Relaxed surfaces of Sc3CO2 (C2/c)

Miller indices refer to the conventional cell with roughly a = 5.5 Å, b = 9.6 Å, c = 5.6 Å, beta = 109.6°. A slab's termination, or an adsorbate's site, needn't be the most stable one. Unless it was free, the lattice is the bulk crystal's, which may come from another functional.

A (131) slab (10 C, 20 O and 30 Sc atoms), relaxed in r2SCAN:
60
Lattice="7.1422 0 0 -2.8707 8.5959 0 0 0 24" pbc="T T F"
O 0.689 1.377 7.528
Sc 2.867 2.192 7.545
C 5.014 2.836 7.47
Sc -0.004 3.584 7.545
C 2.128 4.292 7.469
Sc 4.258 4.955 7.533
O -0.746 5.768 7.528
O 3.587 7.203 7.506
O 0.699 8.59 7.515
Sc 5.689 0.777 7.581
Sc 1.439 6.412 7.572
Sc -1.452 7.876 7.622
O 5.704 0.726 9.705
O 2.853 2.151 9.708
O -0.006 3.58 9.707
Sc 2.119 4.331 9.716
O 4.28 5.007 9.707
C 1.431 6.447 9.733
C -1.45 7.876 9.722
Sc 0.732 1.404 9.8
Sc 4.992 2.873 9.756
Sc -0.701 5.775 9.776
Sc 3.557 7.158 9.775
Sc 0.683 8.546 9.777
Sc 5.73 0.764 11.999
C 0.722 1.429 12.022
Sc 2.853 2.146 12
C 4.985 2.862 11.978
Sc -0.023 3.527 12.001
O 2.13 4.305 11.98
Sc 4.294 4.971 12.026
O -0.723 5.733 11.999
Sc 1.418 6.443 12
O 3.559 7.154 12.001
Sc -1.458 7.916 11.974
O 0.706 8.582 12.02
Sc 0.715 1.418 14.244
Sc 4.975 2.887 14.2
Sc 2.153 4.34 14.223
Sc -0.721 5.729 14.225
Sc 3.536 7.112 14.224
O 5.713 0.711 14.293
O 2.854 2.14 14.292
O 0.003 3.565 14.295
C 4.286 5.01 14.278
C 1.405 6.44 14.267
O -1.444 7.88 14.293
Sc 0.717 8.556 14.284
Sc 0.017 3.514 16.419
Sc 4.288 5.011 16.378
Sc 1.397 6.475 16.428
C 3.579 -0.001 16.531
Sc 5.71 0.707 16.455
C 0.692 1.455 16.53
Sc 2.84 2.099 16.455
O 5.018 2.914 16.472
O 2.137 4.297 16.485
O -0.751 5.683 16.494
O 3.581 7.119 16.472
Sc -1.422 7.932 16.467

A (10-1) slab (10 C, 20 O and 30 Sc atoms), relaxed in r2SCAN:
60
Lattice="6.3876 0 0 0 9.5796 0 0 0 24.0497" pbc="T T F"
C 0.823 0.789 7.474
C 4.017 4.001 7.474
O 0.811 7.188 7.519
O 4.005 7.182 7.519
O 3.963 0.77 7.559
Sc 2.404 2.395 7.562
Sc 5.597 2.395 7.562
O 0.769 4.02 7.559
Sc 5.548 5.535 7.589
Sc 2.416 5.573 7.594
Sc 2.354 8.834 7.589
Sc 5.61 8.796 7.594
Sc 0.772 0.78 9.742
O 2.398 2.391 9.725
O 5.592 2.398 9.725
Sc 3.966 4.009 9.742
C 2.403 5.6 9.747
O 5.585 5.577 9.729
O 2.392 8.792 9.729
C 5.597 8.769 9.747
Sc 4.019 0.774 9.815
Sc 0.825 4.016 9.815
Sc 0.798 7.182 9.791
Sc 3.992 7.188 9.791
O 0.801 0.789 12.025
C 3.995 0.811 12.025
Sc 2.398 2.395 12.025
Sc 5.591 2.395 12.025
C 0.801 3.979 12.025
O 3.995 4.001 12.025
Sc 2.38 5.557 11.992
O 0.801 7.194 12.025
O 3.995 7.176 12.025
Sc 5.573 8.812 11.992
Sc 5.609 5.557 12.058
Sc 2.416 8.812 12.058
Sc 3.971 0.774 14.234
Sc 0.777 4.016 14.234
Sc 0.829 0.78 14.308
O 2.397 2.398 14.325
O 5.591 2.391 14.325
Sc 4.023 4.009 14.308
O 2.404 5.577 14.321
C 5.586 5.6 14.303
Sc 0.803 7.182 14.259
Sc 3.997 7.188 14.259
C 2.393 8.769 14.303
O 5.597 8.792 14.321
O 4.026 0.77 16.49
Sc 2.392 2.395 16.488
Sc 5.585 2.395 16.488
O 0.832 4.02 16.49
Sc 2.441 5.535 16.461
Sc 5.573 5.573 16.456
O 0.79 7.188 16.53
O 3.984 7.182 16.53
Sc 2.379 8.796 16.456
Sc 5.635 8.834 16.461
C 0.778 0.789 16.576
C 3.972 4.001 16.576

A (110) slab (6 C, 12 O and 18 Sc atoms), relaxed in r2SCAN with the first 12 atoms held:
36
Lattice="5.5345 0 0 0.9334 5.4628 0 0 0 28.2233" pbc="T T F"
O 1.379 2.09 12.035
Sc 5.068 3.338 12.416
O 3.222 4.586 12.797
Sc 0.449 0.346 13.23
O 4.135 1.619 13.56
Sc 2.249 2.849 13.968
C 5.978 4.115 14.321
Sc 4.145 5.361 14.709
C 1.379 1.144 15.097
Sc 5.108 2.41 15.45
O 3.223 3.64 15.858
Sc 1.374 4.913 16.188
O 3.8 3.509 7.643
Sc 2.181 4.632 8.038
O 5.067 0.43 8.375
Sc 3.371 1.766 8.634
O 1.364 3.1 9.096
Sc 4.953 4.233 9.255
C 2.255 0.067 9.688
Sc 0.467 1.341 10.087
C 4.145 2.535 10.507
Sc 2.329 3.819 10.93
O 5.99 5.06 11.3
Sc 3.228 0.847 11.609
O 4.131 0.665 16.622
Sc 2.293 1.923 16.993
O 5.993 3.178 17.358
Sc 4.129 4.388 17.813
O 1.354 0.219 18.142
Sc 4.982 1.389 18.588
C 3.212 2.662 18.969
Sc 1.346 3.929 19.271
C 5.013 5.14 19.674
Sc 2.215 1.01 20.01
O 0.472 2.311 20.203
Sc 4.347 3.449 20.73
